Relaxed structures from a DFT study of an O vacancy holding one H in amorphous Ga-Zn oxide (Ga:Zn = 1:2)

They can include metastable forms and reference structures, such as a clean host or a free molecule. Learned potentials proposed many of the starting structures, and made any amorphous part.

A periodic cell (Ga24HO83Zn48, charge +1), relaxed in HSE06:
156
Lattice="12.5407 0 0 0 12.5407 0 0 0 12.5407" pbc="T T T"
Zn 11.211 7.175 0.033
Zn 2.108 11.062 0.093
O 6.954 11.582 0.085
O 11.754 0.674 0.183
Ga 7.228 7.745 0.21
O 0.327 10.338 0.435
O 6.767 3.043 0.488
Zn 0.978 3.926 0.563
Ga 5.58 10.503 0.573
O 8.895 1.265 0.696
O 2.074 5.482 0.902
O 9.623 6.411 0.897
O 4.439 1.484 0.967
Ga 10.148 4.657 0.967
O 9.965 10.908 1.063
Ga 11.641 11.568 1.088
Zn 2.589 1.05 1.154
Zn 7.037 4.81 1.26
Ga 3.21 6.873 1.322
Zn 8.36 11.933 1.342
O 11.861 4.445 1.613
O 12.246 7.31 1.663
Zn 0.69 8.912 1.7
Zn 12.05 1.707 1.878
O 1.373 2.431 1.89
O 7.35 7.941 2.045
O 2.557 8.403 2.024
O 2.388 11.9 2.137
O 8.896 3.923 2.192
Ga 8.917 2.06 2.337
O 5.269 10.02 2.31
O 4.719 6.681 2.367
Zn 5.46 2.103 2.482
Ga 0.086 5.836 2.646
Zn 9.184 7.345 2.67
O 12.191 12.311 2.721
O 4.114 3.588 2.766
Ga 5.711 8.281 2.86
Zn 4.064 11.331 3.048
O 7.29 1.751 3.138
O 6.61 4.857 3.144
O 10.541 1.745 3.159
Ga 2.317 3.373 3.211
O 7.989 11.477 3.291
O 1.491 4.968 3.506
Ga 4.84 5.136 3.453
O 10.009 8.887 3.472
O 0.577 9.731 3.482
Ga 1.198 11.485 3.574
O 5.104 0.317 3.757
Zn 2.412 8.907 3.884
Ga 8.21 4.556 3.954
Ga 6.934 0.199 4.085
O 9.229 6.009 4.098
Zn 11.734 8.581 4.24
Ga 9.063 10.23 4.229
O 12.214 6.646 4.343
Ga 11.219 0.445 4.35
O 2.846 10.751 4.471
O 5.329 8.362 4.633
O 2.463 2.461 4.813
O 4.045 5.429 5.032
O 10.3 11.454 4.978
Zn 4.115 1.294 5.085
O 0.417 12.402 5.112
Zn 1.391 5.94 5.184
O 8.218 3.477 5.438
Zn 10.67 5.971 5.364
O 2.224 7.745 5.434
Zn 4.216 7.221 5.68
O 8.185 9.606 5.696
O 7.306 0.664 5.841
O 5.114 2.785 5.783
Zn 1.392 1.297 6.04
O 10.68 1.29 6.008
Zn 3.474 3.851 6.004
Zn 6.308 9.296 6.032
O 11.436 4.336 6.096
O 12.18 9.159 6.146
Ga 6.835 2.498 6.248
Zn 9.221 0.052 6.274
Zn 9.994 3.062 6.252
Zn 3.451 11.051 6.266
Zn 11.92 11.065 6.281
O 3.129 0.456 6.581
O 1.802 4.809 6.783
Ga 1.333 8.615 6.798
O 5.309 10.762 6.881
O 10.026 6.796 7.028
Zn 8.641 8.221 7.055
Ga 0.186 3.957 7.332
O 2.158 10.101 7.411
O 0.553 2.184 7.499
O 6.792 8.058 7.522
O 4.017 7.109 7.566
Zn 11.31 8.139 7.619
Zn 6.79 11.926 7.663
O 8.671 11.997 7.95
H 5.489 0.647 7.985
O 6.84 2.588 8.077
Zn 2.678 5.978 8.121
O 0.601 7.509 8.089
O 11.522 11.665 8.055
Ga 3.916 0.908 8.196
Zn 11.684 1.051 8.158
O 9.687 3.288 8.228
Zn 10.046 5.252 8.327
O 9.865 9.156 8.521
Ga 5.495 7.413 8.599
O 3.645 2.602 8.834
Zn 4.856 10.564 8.781
Ga 9.944 11.013 8.835
O 11.95 4.651 8.924
Ga 8.306 2.626 9.159
Zn 2.1 10.55 9.216
O 3.473 11.955 9.271
Zn 5.49 3.03 9.519
Zn 0.321 6.219 9.534
O 6.543 11.178 9.623
O 5.863 6.003 9.669
O 4.953 8.866 9.678
O 2.201 5.382 9.821
O 9.306 6.141 9.848
O 11.578 1.518 10.061
Zn 9.617 7.962 10.106
Zn 2.599 3.508 10.245
Zn 7.619 5.566 10.425
Zn 11.517 3.438 10.457
O 7.425 3.629 10.473
O 8.524 1.347 10.555
Zn 6.716 9.529 10.567
O 9.847 11.361 10.613
O 5.457 1.273 10.833
O 1.955 9.663 10.837
Zn 7.05 0.013 10.879
Zn 3.962 0.021 11.114
Zn 0.253 8.972 11.238
Zn 10.293 0.576 11.255
Zn 0.552 1.246 11.305
O 0.907 3.232 11.321
O 4.386 3.858 11.255
O 0.244 6.924 11.305
Zn 3.846 8.922 11.322
Zn 4.952 5.756 11.355
O 8.225 8.636 11.425
O 10.93 8.696 11.378
Zn 1.975 6.158 11.597
O 2.155 0.391 11.86
Ga 8.309 2.646 11.96
O 9.971 3.629 11.969
O 3.663 7.094 12.039
Zn 9.629 10.009 11.96
Ga 5.194 2.502 12.21
O 4.033 10.867 12.173
O 6.787 6.005 12.329
O 5.798 8.858 12.303

A periodic cell (Ga24HO83Zn48, charge +1), relaxed in r2SCAN:
156
Lattice="12.5407 0 0 0 12.5407 0 0 0 12.5407" pbc="T T T"
Zn 11.182 7.174 0.035
O 11.746 0.728 0.105
Zn 2.125 11.053 0.095
O 6.99 11.56 0.074
Ga 7.217 7.726 0.168
O 6.862 3.08 0.34
O 0.324 10.366 0.385
Zn 1.017 3.919 0.536
Ga 5.597 10.492 0.574
O 8.959 1.207 0.823
O 9.6 6.371 0.879
O 4.503 1.469 0.97
Ga 10.186 4.635 0.984
O 1.911 5.611 1.008
Ga 11.652 11.615 1.035
O 10.006 10.872 1.076
Zn 2.63 1.071 1.15
Zn 7.098 4.815 1.227
Zn 8.398 11.883 1.343
Ga 3.207 6.925 1.36
O 11.902 4.407 1.613
O 12.173 7.348 1.694
Zn 0.647 8.935 1.662
Zn 12.049 1.776 1.857
O 1.41 2.442 1.888
O 7.364 7.914 2.017
O 2.538 8.486 1.985
O 2.409 11.896 2.1
O 8.915 3.885 2.197
O 5.306 10.025 2.32
O 4.693 6.722 2.443
Ga 8.932 2.03 2.457
Zn 5.428 2.079 2.546
Ga 0.229 5.844 2.554
Zn 9.19 7.275 2.644
O 12.223 12.368 2.666
O 4.133 3.576 2.814
Ga 5.765 8.297 2.902
Zn 4.057 11.303 3.023
O 6.623 4.824 3.102
O 7.265 1.699 3.165
Ga 2.332 3.352 3.25
O 7.995 11.38 3.244
O 10.585 1.789 3.251
O 1.569 4.97 3.541
Ga 4.865 5.143 3.477
O 10.01 8.79 3.484
O 0.554 9.755 3.457
Ga 1.212 11.494 3.527
O 5.067 0.296 3.769
Zn 2.394 8.925 3.857
Ga 6.9 0.076 4.02
Ga 8.201 4.526 3.965
O 9.227 5.974 4.118
Zn 11.764 8.525 4.209
Ga 9.095 10.164 4.189
Ga 11.259 0.419 4.338
O 12.263 6.609 4.312
O 2.848 10.765 4.473
O 5.452 8.439 4.694
O 2.475 2.478 4.888
O 10.389 11.383 4.896
Zn 4.127 1.288 5.128
O 4.201 5.439 5.122
O 0.431 12.388 5.097
Zn 1.418 5.962 5.188
Zn 10.725 5.921 5.321
O 8.22 3.399 5.442
O 2.287 7.749 5.384
Zn 4.289 7.278 5.677
O 7.382 0.497 5.758
O 8.28 9.745 5.782
O 5.16 2.723 5.889
Zn 1.356 1.277 5.972
O 10.691 1.204 6.085
Zn 3.55 3.887 6.07
O 11.493 4.246 6.051
O 12.227 9.09 6.123
Zn 6.367 9.487 6.086
Zn 9.202 12.323 6.135
Ga 6.895 2.309 6.202
Zn 10.014 3.013 6.197
Zn 3.528 11.049 6.248
Zn 12.031 10.997 6.284
O 3.087 0.454 6.611
O 1.854 4.856 6.798
Ga 1.404 8.596 6.778
O 5.407 11.035 6.88
O 10.027 6.733 6.994
Zn 8.655 8.199 7.044
Ga 0.229 4.075 7.338
O 2.199 10.119 7.376
O 0.8 2.27 7.614
O 3.97 7.272 7.565
Zn 11.353 8.046 7.581
O 6.802 8.2 7.553
Zn 7.019 12.212 7.801
O 6.868 1.782 8.031
O 9.021 12.209 8.03
Zn 10.985 0.862 8.066
O 0.676 7.441 8.052
O 11.676 11.533 8.081
O 9.616 3.202 8.17
Zn 2.662 6.103 8.158
Ga 3.311 1.018 8.312
Zn 9.98 5.192 8.305
H 0.406 1.905 8.436
O 9.897 9.065 8.508
Ga 5.458 7.563 8.599
Zn 4.934 10.734 8.735
O 3.641 2.7 8.836
O 11.905 4.653 8.907
Ga 10.088 10.883 8.851
Ga 8.247 2.488 9.103
Zn 2.121 10.48 9.198
O 3.46 12.02 9.293
Zn 5.492 2.839 9.437
Zn 0.277 6.222 9.556
O 6.665 11.292 9.56
O 5.773 6.17 9.699
O 4.95 9.05 9.662
O 11.638 1.526 9.834
O 2.178 5.439 9.846
O 9.242 6.066 9.83
O 7.154 3.63 10.041
Zn 9.607 7.877 10.111
Zn 2.609 3.607 10.34
Zn 7.505 5.527 10.301
Zn 11.485 3.438 10.462
Zn 6.749 9.587 10.524
O 8.569 1.372 10.623
O 9.924 11.322 10.611
O 5.453 1.278 10.829
O 1.972 9.637 10.839
Zn 7.056 0.045 10.946
Zn 10.4 0.544 11.126
Zn 3.977 0.04 11.17
Zn 0.58 1.243 11.242
Zn 0.235 8.993 11.225
O 0.862 3.232 11.295
O 0.202 6.925 11.317
Zn 3.863 8.929 11.321
O 4.266 3.902 11.432
Zn 4.921 5.755 11.372
O 8.225 8.644 11.391
O 10.912 8.681 11.351
Zn 1.942 6.226 11.634
O 2.166 0.406 11.865
O 9.989 3.61 11.955
Zn 9.627 9.984 11.975
Ga 8.45 2.523 12.1
O 3.644 7.103 12.074
Ga 5.214 2.538 12.211
O 4.051 10.886 12.18
O 6.781 5.979 12.287
O 5.797 8.86 12.265
